Relaxed point defects in K2TaVN4 (Pbca)

Each is one defect in a periodic cell, named by the atoms that it adds and removes. Nearby atoms may have rearranged, and its site needn't be the most stable one. Unless it was free, the lattice is the bulk crystal's, which may come from another functional.

K in place of one N atom (K33N63Ta16V16, charge +3, atomic moments summing to 0.6 μB), loosely relaxed in r2SCAN:
128
Lattice="11.5772 0 0 0 11.6415 0 0 0 16.114" pbc="T T T"
N 0.886 8.491 0.504
N 2.068 2.706 0.585
N 6.687 8.471 0.611
N 7.867 2.776 0.685
Ta 10.585 8.455 0.862
Ta 3.942 2.799 0.994
Ta 4.804 8.562 0.98
Ta 9.745 2.716 1.057
K 1.599 5.788 1.057
K 1.393 11.611 1.096
K 7.199 5.78 1.189
K 7.188 11.628 1.181
N 10.225 6.605 1.423
N 4.504 1.054 1.584
N 10.16 0.947 1.688
N 4.264 6.817 1.657
N 10.265 9.66 2.324
N 4.495 9.87 2.363
N 4.172 4.046 2.479
N 10.144 3.936 2.601
V 10.119 5.668 2.883
K 1.941 8.774 3.028
V 10.08 11.307 2.975
V 4.321 11.551 2.954
K 1.041 2.554 3.136
V 4.314 5.723 3.05
K 6.627 2.809 3.165
K 7.652 8.672 3.183
N 2.691 0.124 3.722
N 8.488 11.385 3.829
N 5.841 5.949 3.989
N 8.823 6.168 3.972
N 2.866 6.185 4.144
N 5.599 0.294 4.169
N 11.383 11.639 4.183
K 9.529 2.059 4.66
K 3.857 2.612 4.889
K 4.606 8.593 4.877
K 10.513 8.717 4.942
V 1.446 5.731 5.05
V 7.316 5.734 4.995
V 1.434 11.472 4.963
V 7.11 11.455 5.016
N 7.447 4.037 5.57
N 1.381 4.054 5.576
N 1.601 9.806 5.604
K 10.158 4.497 5.693
N 6.881 9.84 5.743
N 1.668 1.017 6.304
N 7.493 1.017 6.309
N 0.975 6.84 6.338
N 7.292 6.787 6.422
K 4.496 5.738 6.811
K 4.329 11.55 6.89
K 10.161 11.61 6.915
Ta 1.159 2.715 7.031
Ta 6.993 2.76 6.984
Ta 1.732 8.548 7.037
Ta 7.491 8.612 7.091
N 5.1 2.776 7.34
N 9.367 8.887 7.45
N 10.872 2.62 7.476
N 3.573 8.324 7.508
K 10.134 6.354 7.704
N 2.191 3.089 8.6
N 7.969 3.113 8.618
N 0.717 9.095 8.575
N 6.505 8.781 8.728
Ta 4.096 3.065 8.984
Ta 9.844 3.05 9.087
Ta 4.609 8.795 9.101
Ta 10.416 9.079 9.072
K 7.238 0.046 9.233
K 1.526 0.136 9.336
K 1.572 5.883 9.341
K 7.158 5.862 9.382
N 4.545 4.8 9.66
N 4.15 10.557 9.712
N 10.386 4.766 9.755
N 9.854 10.732 9.807
N 4.485 1.752 10.335
N 10.084 7.61 10.289
N 4.25 7.568 10.531
N 10.156 1.858 10.55
V 4.448 0.105 11.05
V 4.311 5.867 11.101
V 10.118 5.972 11.072
V 10.184 0.184 11.187
K 6.83 3.061 11.225
K 1.015 3.169 11.218
K 1.903 9.032 11.177
K 7.719 8.988 11.245
N 2.776 5.454 11.946
N 8.576 5.648 11.927
N 0.204 11.424 11.919
N 6.005 11.418 11.902
N 5.675 5.618 12.234
N 11.47 5.837 12.227
N 3.104 11.619 12.23
N 8.894 11.601 12.404
K 3.918 2.962 12.936
K 10.699 8.843 12.889
K 4.841 8.901 12.908
K 9.605 3.053 12.996
V 7.266 0.143 13.144
V 1.525 0.168 13.075
V 7.227 5.946 13.082
V 1.473 5.964 13.077
N 1.699 7.663 13.6
N 1.368 1.85 13.673
N 7.257 7.639 13.667
N 7.085 1.816 13.769
N 7.418 4.832 14.487
N 1.483 4.87 14.51
N 7.114 10.633 14.521
N 1.428 10.671 14.471
K 10.106 5.799 14.764
K 4.331 5.911 14.791
K 10.226 -0.001 14.913
K 4.41 0.057 14.898
Ta 1.938 8.913 15.045
Ta 1.042 3.093 15.106
Ta 7.644 8.878 15.088
Ta 6.854 3.128 15.16
N 9.562 8.863 15.411
N 3.816 8.939 15.489
N 10.735 3.058 15.562
N 4.969 3.271 15.552

K in place of one N atom (K33N63Ta16V16, charge +1, atomic moments summing to 0.9 μB), loosely relaxed in r2SCAN:
128
Lattice="11.5772 0 0 0 11.6415 0 0 0 16.114" pbc="T T T"
N 0.915 8.516 0.502
N 2.057 2.689 0.574
N 6.707 8.482 0.617
N 7.848 2.773 0.681
Ta 10.607 8.455 0.872
Ta 3.939 2.78 0.983
Ta 4.81 8.571 0.98
Ta 9.735 2.715 1.066
K 1.388 11.604 1.131
K 1.569 5.78 1.155
K 7.19 11.63 1.197
K 7.235 5.792 1.283
N 10.255 6.64 1.436
N 4.507 1.031 1.561
N 4.269 6.851 1.642
N 10.147 0.933 1.676
N 10.27 9.667 2.329
N 4.174 4.009 2.448
N 4.496 9.868 2.381
N 10.143 3.903 2.585
V 10.144 5.656 2.902
V 4.304 5.706 3.037
K 1.945 8.679 3.049
V 10.08 11.308 2.978
V 4.322 11.553 2.954
K 1.042 2.629 3.147
K 6.627 2.852 3.177
K 7.683 8.639 3.198
N 2.694 0.143 3.717
N 8.483 11.386 3.829
N 5.84 5.892 3.997
N 8.807 6.136 3.976
N 2.865 6.121 4.123
N 11.385 0.013 4.181
N 5.599 0.315 4.167
K 9.514 2.071 4.649
K 3.834 2.651 4.881
K 4.621 8.526 4.864
K 10.545 8.605 4.907
V 7.318 5.722 5.009
V 1.437 11.475 4.956
V 7.105 11.456 5.013
V 1.414 5.726 5.05
N 1.366 4.028 5.613
N 7.454 4.011 5.609
N 1.616 9.811 5.592
K 10.183 4.5 5.661
N 6.863 9.838 5.727
N 1.667 1.005 6.313
N 7.495 0.999 6.324
N 7.267 6.825 6.445
N 0.959 6.874 6.353
K 4.452 5.727 6.724
K 4.315 11.542 6.862
K 10.166 11.588 6.87
Ta 1.149 2.709 7.034
Ta 6.99 2.746 6.994
Ta 1.73 8.546 7.029
Ta 7.486 8.625 7.09
N 5.086 2.764 7.342
N 9.376 8.897 7.443
N 10.854 2.602 7.487
N 3.583 8.325 7.51
K 10.117 6.354 7.667
N 2.189 3.079 8.616
N 7.956 3.096 8.645
N 0.722 9.114 8.578
N 6.506 8.807 8.742
Ta 4.091 3.068 8.983
Ta 9.836 3.048 9.088
Ta 4.611 8.8 9.096
Ta 10.422 9.084 9.06
K 7.24 0.046 9.225
K 1.522 0.143 9.321
K 1.584 5.878 9.278
K 7.144 5.864 9.34
N 4.543 4.808 9.658
N 10.387 4.773 9.745
N 4.142 10.566 9.713
N 9.856 10.739 9.807
N 4.491 1.76 10.342
N 10.086 7.616 10.284
N 4.248 7.575 10.535
N 10.161 1.866 10.563
V 4.452 0.111 11.048
V 4.304 5.873 11.1
V 10.115 5.976 11.063
V 10.19 0.187 11.186
K 6.824 3.073 11.229
K 1.011 3.186 11.209
K 1.908 9.047 11.169
K 7.732 8.99 11.241
N 2.763 5.459 11.936
N 8.566 5.65 11.913
N 0.213 11.425 11.914
N 6.012 11.418 11.899
N 5.665 5.62 12.243
N 11.458 5.835 12.233
N 3.111 11.633 12.236
N 8.905 11.598 12.41
K 3.909 2.976 12.932
K 10.703 8.845 12.89
K 4.858 8.902 12.906
K 9.607 3.063 13.003
V 7.274 0.145 13.146
V 1.528 0.184 13.077
V 1.466 5.974 13.079
V 7.224 5.951 13.081
N 1.693 7.677 13.59
N 1.36 1.87 13.662
N 7.261 7.644 13.663
N 7.096 1.821 13.764
N 7.423 4.84 14.487
N 1.487 4.889 14.518
N 7.125 10.638 14.524
N 1.436 10.691 14.472
K 10.104 5.804 14.805
K 4.324 5.912 14.833
K 4.417 0.061 14.896
K 10.228 11.64 14.926
Ta 1.952 8.926 15.044
Ta 1.034 3.106 15.108
Ta 7.658 8.877 15.096
Ta 6.849 3.134 15.16
N 9.571 8.859 15.409
N 4.962 3.257 15.526
N 3.83 8.957 15.473
N 10.731 3.067 15.561

Ta in place of one N atom (K32N63Ta17V16, charge +2, atomic moments summing to 1.4 μB), loosely relaxed in r2SCAN:
128
Lattice="11.5772 0 0 0 11.6415 0 0 0 16.114" pbc="T T T"
N 2.093 2.566 0.614
N 6.436 8.506 0.574
N 7.906 2.806 0.669
Ta 10.675 8.692 0.796
Ta 3.998 2.661 0.999
Ta 9.804 2.751 1.031
Ta 4.574 8.617 1.084
K 7.174 0.001 1.192
K 7.219 5.811 1.198
N 11.089 6.793 1.249
K 1.511 11.588 1.313
N 4.519 0.952 1.7
N 4.006 6.846 1.652
N 10.275 1.045 1.776
K 1.656 4.924 2.004
N 4.303 4.021 2.349
N 10.351 4.106 2.326
N 10.399 9.754 2.356
N 4.42 9.783 2.594
V 10.399 5.798 2.863
V 4.362 5.713 3.006
K 7.634 8.808 3.147
V 10.126 11.418 3.058
V 4.316 11.494 3.123
K 6.702 2.712 3.171
K 1.823 8.403 3.153
K 0.918 2.352 3.266
N 5.959 6.059 3.731
N 8.863 6.221 3.679
N 8.521 11.567 3.832
N 2.727 0.142 3.929
N 0.113 6.015 4.04
N 11.39 0.052 4.291
N 5.627 0.217 4.286
N 3.062 5.91 4.265
K 9.714 2.698 4.812
V 7.398 5.813 4.768
K 3.818 2.734 4.854
K 10.567 8.574 4.913
K 4.849 8.558 4.983
V 1.41 11.402 5.106
V 7.213 11.574 5.091
V 1.513 5.625 5.162
N 7.401 4.165 5.462
N 1.383 3.9 5.58
N 1.497 9.702 5.654
N 7.199 9.993 5.905
N 7.232 6.935 6.148
N 7.51 1.201 6.324
N 1.553 0.9 6.49
N 1.369 6.678 6.596
K 4.522 5.841 6.784
K 10.108 5.757 6.766
K 4.322 0 6.872
Ta 6.918 2.935 6.914
K 10.087 11.594 6.884
Ta 1.063 2.68 7.06
Ta 1.826 8.488 7.126
Ta 7.636 8.555 7.105
N 5.025 2.896 7.314
N 10.752 2.698 7.445
N 3.711 8.495 7.495
N 9.529 8.501 7.469
N 7.838 3.357 8.544
N 2.104 3.085 8.629
N 6.6 8.692 8.736
N 0.83 8.931 8.726
Ta 4.004 3.147 8.964
Ta 9.695 3.154 9.004
K 7.23 0.055 9.128
Ta 4.708 8.858 9.107
Ta 10.507 8.898 9.088
K 1.41 5.827 9.333
K 1.571 11.634 9.267
K 7.14 5.909 9.383
N 4.336 10.67 9.626
N 4.363 4.909 9.654
N 10.287 4.854 9.694
N 9.937 10.642 9.672
N 4.412 1.843 10.334
N 9.788 1.847 10.412
N 10.16 7.658 10.537
N 4.241 7.696 10.587
V 4.427 0.177 11.006
V 10.081 0.185 11.019
K 0.883 3.072 11.12
V 4.225 5.984 11.094
V 10.063 5.963 11.092
K 6.841 3.024 11.19
K 7.697 8.956 11.252
K 1.829 8.873 11.354
N 0.162 0.119 11.721
N 8.499 5.655 11.94
N 5.972 11.567 11.903
N 2.719 5.656 12.057
N 3.042 11.529 12.14
N 5.602 5.628 12.183
N 11.384 5.63 12.295
N 8.878 11.415 12.304
K 3.949 3.083 12.845
V 1.46 0.256 12.942
K 9.68 3.035 12.912
K 4.714 9.028 13.034
K 10.539 9.017 12.972
V 7.294 0.129 13.094
V 7.111 5.947 13.057
V 1.33 5.918 13.151
N 1.503 1.933 13.626
N 7.305 1.801 13.748
N 7.156 7.629 13.698
N 1.356 7.555 14.044
N 1.06 10.716 14.245
N 7.213 4.818 14.468
N 6.99 10.635 14.472
K 9.701 5.778 14.69
K 4.343 0.156 14.795
N 1.415 4.917 14.76
K 10.084 0.103 14.918
K 4.35 5.825 14.935
Ta 1.073 3.013 15.148
Ta 6.871 3.058 15.141
Ta 7.479 8.9 15.111
Ta 1.642 9.154 15.174
N 10.761 2.929 15.475
N 4.968 2.998 15.481
N 9.378 8.917 15.545
Ta 0.839 6.564 15.835
N 3.46 9.3 15.757

Ta in place of one N atom (K32N63Ta17V16, charge +4), loosely relaxed in r2SCAN:
128
Lattice="11.5772 0 0 0 11.6415 0 0 0 16.114" pbc="T T T"
N 2.118 2.472 0.185
N 7.976 2.853 0.639
Ta 9.899 2.75 0.731
N 0.767 8.512 0.708
Ta 4.002 2.654 0.761
N 6.585 8.583 0.756
K 1.606 5.563 1.133
Ta 4.686 8.62 1.131
Ta 10.433 8.603 1.064
K 7.281 5.768 1.278
K 7.173 0.005 1.376
K 1.549 11.439 1.399
N 4.486 1.017 1.605
N 10.568 4.3 1.629
N 10.359 1.263 1.798
N 4.165 6.911 1.823
N 9.823 7.04 1.926
N 4.168 4.026 2.08
N 10.052 10.07 2.233
N 4.295 9.905 2.509
V 10.256 5.617 2.889
K 1.06 2.704 3.047
V 4.344 5.571 3.007
V 10.099 0.012 3.084
V 4.302 11.608 3.074
K 6.729 2.788 3.152
K 1.975 8.31 3.216
K 7.752 8.482 3.253
N 0.158 5.955 3.836
N 2.767 0.345 3.934
N 8.566 0.31 3.945
N 5.929 5.666 3.853
N 8.856 5.383 3.977
N 11.457 0.117 4.229
N 5.658 0.301 4.193
N 3.034 5.659 4.225
K 10.729 8.635 4.743
K 3.817 2.825 4.905
K 9.764 2.835 4.947
K 4.827 8.502 4.867
V 7.343 5.519 4.961
V 1.432 5.585 5.056
V 1.456 11.526 5.079
V 7.194 11.575 5.055
N 1.62 9.812 5.576
N 7.194 9.865 5.569
N 1.122 3.944 5.713
N 7.272 3.975 5.827
N 7.325 6.874 6.163
N 1.384 6.81 6.376
N 7.365 0.938 6.535
N 1.538 0.951 6.533
K 10.067 0.075 6.715
K 4.482 5.795 6.772
K 10.166 5.806 6.82
K 4.327 11.594 6.774
Ta 7.665 8.604 6.938
Ta 1.878 8.56 7.019
Ta 1.015 2.69 7.178
Ta 6.889 2.675 7.173
N 9.574 8.712 7.243
N 4.983 2.665 7.433
N 3.753 8.563 7.481
N 10.776 2.593 7.866
N 6.649 8.876 8.593
N 0.848 8.967 8.616
N 2.156 3.17 8.659
N 7.848 3.013 8.851
Ta 10.529 9.105 8.86
Ta 4.035 3.12 9.035
Ta 4.786 8.918 9.066
K 1.384 5.848 9.196
K 7.22 5.878 9.161
K 1.626 11.616 9.25
K 7.189 0.003 9.264
Ta 9.676 3.1 9.357
N 10.142 10.944 9.413
N 4.584 4.872 9.629
N 10.058 4.944 9.699
N 4.354 10.661 9.859
N 10.021 7.903 10.272
N 4.364 1.857 10.482
N 4.467 7.652 10.489
V 10.017 6.28 10.934
V 10.135 0.139 10.973
V 4.369 5.96 11.033
K 1.139 2.96 11.137
V 4.384 0.231 11.16
N 9.85 2.066 11.168
K 1.845 8.666 11.226
K 7.604 8.844 11.249
K 6.756 3.079 11.368
N 2.745 5.683 11.813
N 8.502 6.155 11.92
N 11.487 6.132 11.995
N 11.535 0.112 12.123
N 5.913 0.049 12.177
N 2.92 0.099 12.273
N 5.641 5.593 12.265
N 8.89 11.33 12.292
K 3.901 3.204 12.937
V 1.392 5.828 12.943
K 4.673 8.986 12.949
K 9.924 4.253 13.043
K 10.597 8.856 12.993
Ta 9.787 1.391 13.068
V 7.148 6.07 13.111
V 1.411 0.095 13.188
V 7.332 0.08 13.222
N 7.931 1.822 13.726
N 1.234 4.176 13.797
N 6.922 7.688 13.841
N 1.586 7.227 14.063
N 7.542 4.85 14.42
N 1.261 10.457 14.397
N 7.126 10.73 14.662
Ta 0.98 2.575 14.771
N 10.601 2.33 14.933
K 4.39 5.959 14.941
K 4.354 11.601 14.921
Ta 7.097 3.099 15.071
Ta 1.81 8.754 15.227
Ta 7.515 8.888 15.223
N 5.199 2.943 15.338
K 10.291 6.015 15.33
N 9.421 8.71 15.515
N 3.678 8.933 15.613
K 10.317 11.267 15.645

Ta in place of one N atom (K32N63Ta17V16, charge +6), loosely relaxed in r2SCAN:
128
Lattice="11.5772 0 0 0 11.6415 0 0 0 16.114" pbc="T T T"
N 2.098 2.412 0.102
N 7.945 2.797 0.595
Ta 9.871 2.725 0.697
N 6.55 8.479 0.75
N 0.736 8.657 0.679
Ta 3.945 2.72 0.787
K 1.566 5.613 1.066
Ta 10.411 8.658 1.097
Ta 4.658 8.599 1.156
K 7.192 5.743 1.339
K 7.203 11.631 1.385
K 1.523 11.456 1.45
N 4.519 1.089 1.569
N 10.519 4.284 1.575
N 10.367 1.253 1.74
N 4.112 6.942 1.945
N 9.868 7.053 1.925
N 3.971 4.041 2.155
N 10.036 10.08 2.308
N 4.334 9.973 2.458
V 10.226 5.591 2.86
V 4.323 0.033 3.035
V 10.103 0.051 3.089
K 1.053 2.792 3.063
V 4.252 5.568 3.098
K 6.732 2.815 3.155
K 1.91 8.319 3.204
K 7.721 8.461 3.255
N 0.117 5.867 3.833
N 2.778 0.391 3.883
N 8.575 0.38 3.93
N 8.787 5.363 3.89
N 5.852 5.576 3.924
N 11.469 0.187 4.223
N 5.66 0.39 4.167
N 2.981 5.698 4.349
K 10.692 8.61 4.753
K 4.736 8.551 4.858
K 3.799 2.831 4.965
K 9.798 2.872 4.967
V 7.335 5.526 4.957
V 1.485 11.572 5.039
V 7.19 11.627 5.021
V 1.351 5.61 5.118
N 1.648 9.852 5.53
N 7.131 9.913 5.511
N 1.034 3.996 5.842
N 7.376 4.05 5.934
N 7.373 6.939 6.085
N 1.193 6.895 6.372
N 1.623 0.999 6.488
N 7.402 0.968 6.505
K 10.085 0.077 6.712
K 4.364 11.6 6.745
K 4.502 5.786 6.791
K 10.102 5.835 6.885
Ta 7.627 8.669 6.878
Ta 1.788 8.618 6.996
Ta 1.053 2.67 7.233
Ta 6.954 2.686 7.195
N 9.523 8.882 7.241
N 5.049 2.677 7.452
N 3.648 8.498 7.503
N 10.869 2.404 8.047
N 6.579 8.883 8.516
N 0.75 9.151 8.565
N 2.243 3.137 8.678
N 7.925 2.941 8.886
Ta 10.45 9.182 8.872
Ta 4.736 8.889 9.034
Ta 4.113 3.08 9.064
K 1.477 5.848 9.149
K 7.266 5.863 9.071
K 1.732 0.011 9.162
K 7.147 0.005 9.185
Ta 9.728 3.014 9.443
N 4.646 4.823 9.693
N 10.149 4.859 9.71
N 9.822 10.924 9.692
N 4.288 10.636 9.828
N 10.02 7.81 10.12
N 4.499 1.784 10.494
N 4.502 7.629 10.474
V 10.077 6.231 10.881
V 10.271 0.109 11.122
V 4.485 0.151 11.133
K 1.136 3.018 11.088
V 4.425 5.957 11.056
K 1.805 8.646 11.142
K 7.58 8.774 11.146
N 9.923 2.045 11.337
K 6.763 3.195 11.313
N 0.32 11.401 11.623
N 2.819 5.705 11.881
N 8.577 6.134 11.896
N 11.571 6.163 11.928
N 6.11 11.399 11.993
N 5.707 5.619 12.283
N 3.136 0.079 12.391
N 9.183 11.43 12.738
K 3.921 3.175 12.928
V 1.425 5.813 12.947
K 10.562 8.705 13.021
K 4.675 8.939 12.961
V 1.505 11.618 12.995
K 10.079 4.387 13.104
V 7.226 6.065 13.097
Ta 9.493 1.626 13.221
V 7.288 11.595 13.236
N 7.63 1.811 13.635
N 1.233 4.106 13.735
N 7.016 7.683 13.823
N 1.546 7.128 14.161
N 1.298 10.379 14.208
N 7.63 4.837 14.407
Ta 0.972 2.527 14.706
N 6.941 10.699 14.667
N 10.557 2.268 14.851
K 4.393 6.004 14.902
Ta 7.018 3.155 15.082
K 4.258 11.566 15.064
Ta 1.801 8.732 15.205
Ta 7.479 8.878 15.248
N 5.139 3.18 15.403
K 10.113 6.054 15.437
N 9.374 8.785 15.562
N 3.656 8.873 15.62
K 10.519 11.21 15.571

Ta in place of one N atom (K32N63Ta17V16, charge +3, atomic moments summing to 0.9 μB), loosely relaxed in r2SCAN:
128
Lattice="11.5772 0 0 0 11.6415 0 0 0 16.114" pbc="T T T"
N 2.12 2.481 0.185
Ta 9.909 2.751 0.73
N 7.985 2.855 0.651
N 0.759 8.519 0.724
Ta 4.002 2.651 0.758
N 6.582 8.573 0.766
K 1.605 5.565 1.112
Ta 4.682 8.62 1.133
Ta 10.424 8.607 1.059
K 7.277 5.765 1.271
K 7.167 0.002 1.37
K 1.539 11.447 1.386
N 4.482 1.011 1.604
N 10.581 4.3 1.637
N 10.374 1.258 1.795
N 4.157 6.906 1.822
N 9.819 7.037 1.917
N 4.168 4.019 2.083
N 10.019 10.07 2.229
N 4.293 9.901 2.518
V 10.261 5.621 2.886
K 1.074 2.702 3.037
V 4.343 5.566 3.006
V 10.093 0.012 3.079
V 4.297 11.607 3.074
K 6.727 2.785 3.152
K 1.979 8.306 3.216
K 7.751 8.462 3.257
N 5.932 5.661 3.847
N 0.164 5.97 3.829
N 2.761 0.349 3.931
N 8.563 0.333 3.944
N 8.862 5.386 3.978
N 11.455 0.093 4.225
N 5.653 0.303 4.195
N 3.039 5.651 4.231
K 10.747 8.641 4.733
K 3.813 2.823 4.907
K 9.771 2.845 4.943
K 4.836 8.499 4.87
V 7.345 5.516 4.959
V 1.43 5.582 5.054
V 1.455 11.521 5.08
V 7.192 11.579 5.053
N 1.638 9.809 5.582
N 7.205 9.867 5.56
N 1.105 3.939 5.7
N 7.281 3.972 5.828
N 7.313 6.872 6.156
N 1.388 6.8 6.377
N 7.355 0.937 6.538
N 1.529 0.953 6.528
K 10.056 0.09 6.699
K 4.488 5.791 6.773
K 10.164 5.796 6.833
K 4.324 11.599 6.79
Ta 7.675 8.602 6.93
Ta 1.895 8.549 7.023
Ta 1.008 2.694 7.178
Ta 6.891 2.677 7.179
N 9.583 8.676 7.214
N 4.983 2.676 7.43
N 3.77 8.543 7.484
N 10.778 2.603 7.877
N 2.154 3.182 8.649
N 0.869 8.944 8.614
N 6.669 8.882 8.59
Ta 10.538 9.099 8.836
N 7.843 3.013 8.858
Ta 4.033 3.127 9.035
Ta 4.805 8.915 9.071
K 1.376 5.848 9.223
K 7.223 5.879 9.18
K 7.201 0.006 9.279
N 10.156 10.932 9.303
K 1.599 11.612 9.261
Ta 9.673 3.103 9.379
N 4.578 4.88 9.627
N 10.042 4.959 9.705
N 4.356 10.651 9.854
N 10.018 7.917 10.273
N 4.348 1.86 10.472
N 4.506 7.654 10.504
V 10.125 0.043 10.93
V 10.016 6.296 10.939
V 4.383 5.961 11.042
K 1.14 2.898 11.137
V 4.377 0.231 11.163
N 9.853 2.11 11.177
K 1.869 8.687 11.229
K 7.609 8.856 11.267
K 6.757 3.046 11.382
N 2.757 5.703 11.82
N 8.502 6.172 11.933
N 11.491 6.146 11.995
N 11.544 0.173 12.142
N 5.902 0.072 12.177
N 2.917 0.09 12.268
N 5.649 5.566 12.27
N 8.877 11.323 12.332
K 3.9 3.193 12.936
V 1.393 5.835 12.945
Ta 9.798 1.38 13.003
K 9.927 4.248 13.036
K 10.612 8.872 12.998
K 4.673 9.01 12.956
V 7.148 6.066 13.119
V 1.398 0.113 13.198
V 7.327 0.088 13.241
N 7.939 1.819 13.755
N 1.24 4.183 13.791
N 6.899 7.682 13.849
N 1.585 7.226 14.078
N 7.554 4.852 14.43
N 1.237 10.445 14.41
N 7.107 10.722 14.683
Ta 0.978 2.579 14.764
N 10.605 2.356 14.942
K 4.381 5.966 14.927
K 4.343 11.609 14.907
Ta 7.109 3.096 15.075
Ta 1.8 8.764 15.234
Ta 7.504 8.887 15.226
N 5.205 2.941 15.341
K 10.282 6.009 15.323
N 9.415 8.707 15.51
N 3.676 8.944 15.622
K 10.277 11.28 15.608

Ta in place of one N atom (K32N63Ta17V16, charge +1, atomic moments summing to 2.3 μB), loosely relaxed in r2SCAN:
128
Lattice="11.5772 0 0 0 11.6415 0 0 0 16.114" pbc="T T T"
N 2.083 2.566 0.613
N 6.449 8.512 0.585
N 7.892 2.791 0.664
Ta 10.693 8.688 0.797
Ta 3.992 2.658 0.991
Ta 9.797 2.742 1.027
Ta 4.576 8.619 1.084
K 7.214 5.81 1.225
N 11.092 6.785 1.237
K 7.177 11.64 1.203
K 1.511 11.584 1.321
N 4.515 0.941 1.678
N 4.012 6.862 1.654
N 10.276 1.026 1.754
K 1.66 4.94 2.006
N 4.307 4.007 2.336
N 10.331 4.076 2.328
N 10.411 9.741 2.366
N 4.406 9.787 2.596
V 10.383 5.784 2.865
V 4.361 5.704 3.012
K 7.655 8.794 3.15
V 10.137 11.412 3.05
V 4.317 11.5 3.115
K 6.705 2.731 3.175
K 1.827 8.367 3.159
K 0.912 2.369 3.262
N 8.855 6.231 3.712
N 5.957 6.044 3.766
N 8.534 11.566 3.831
N 2.737 0.168 3.931
N 0.14 6.016 4.027
N 11.401 0.06 4.282
N 5.64 0.225 4.266
N 3.067 5.881 4.254
K 9.724 2.701 4.817
V 7.399 5.809 4.792
K 3.811 2.754 4.853
K 10.589 8.544 4.912
K 4.85 8.542 4.974
V 1.419 11.407 5.101
V 7.217 11.565 5.079
V 1.496 5.624 5.166
N 7.409 4.147 5.485
N 1.36 3.878 5.588
N 1.513 9.707 5.641
N 7.194 9.975 5.874
N 7.228 6.925 6.198
N 7.505 1.178 6.331
N 1.554 0.889 6.499
N 1.347 6.709 6.598
K 4.515 5.834 6.763
K 10.107 5.755 6.756
K 4.325 0.003 6.856
Ta 6.919 2.918 6.919
K 10.091 11.587 6.869
Ta 1.059 2.673 7.062
Ta 1.829 8.499 7.123
Ta 7.637 8.56 7.104
N 5.021 2.886 7.316
N 10.745 2.681 7.459
N 3.721 8.493 7.494
N 9.536 8.515 7.465
N 2.108 3.085 8.635
N 7.83 3.336 8.56
N 6.606 8.725 8.741
N 0.833 8.955 8.726
Ta 9.69 3.148 9.012
Ta 4.005 3.15 8.966
K 7.233 0.061 9.135
Ta 4.713 8.872 9.102
Ta 10.51 8.907 9.084
K 1.569 0.002 9.269
K 1.403 5.828 9.312
K 7.137 5.912 9.361
N 4.325 10.685 9.62
N 4.369 4.916 9.652
N 10.281 4.854 9.691
N 9.933 10.651 9.671
N 4.418 1.854 10.344
N 9.795 1.851 10.433
N 10.166 7.662 10.532
N 4.252 7.707 10.584
V 4.428 0.183 11.005
V 10.081 0.184 11.026
K 0.875 3.081 11.12
V 4.222 5.994 11.09
V 10.057 5.967 11.089
K 6.83 3.041 11.197
K 1.836 8.88 11.35
K 7.701 8.948 11.255
N 0.163 0.103 11.723
N 8.486 5.666 11.932
N 5.975 11.555 11.9
N 2.708 5.672 12.037
N 3.046 11.537 12.142
N 5.588 5.634 12.196
N 11.37 5.629 12.294
N 8.879 11.407 12.309
K 3.923 3.099 12.846
V 1.46 0.259 12.944
K 9.672 3.053 12.919
K 4.723 9.027 13.035
K 10.545 9.015 12.974
V 7.292 0.126 13.095
V 1.324 5.928 13.146
V 7.105 5.949 13.06
N 1.489 1.938 13.624
N 7.299 1.802 13.739
N 7.154 7.628 13.708
N 1.344 7.566 14.027
N 1.074 10.724 14.25
N 7.218 4.813 14.466
N 6.993 10.637 14.477
N 1.428 4.915 14.745
K 9.698 5.783 14.708
K 4.342 0.153 14.795
K 10.092 0.1 14.921
K 4.351 5.827 14.953
Ta 1.064 3.021 15.148
Ta 6.863 3.055 15.138
Ta 7.487 8.902 15.121
Ta 1.647 9.152 15.175
N 10.751 2.941 15.468
N 4.959 2.998 15.467
N 9.386 8.917 15.548
N 3.473 9.287 15.739
Ta 0.841 6.568 15.825
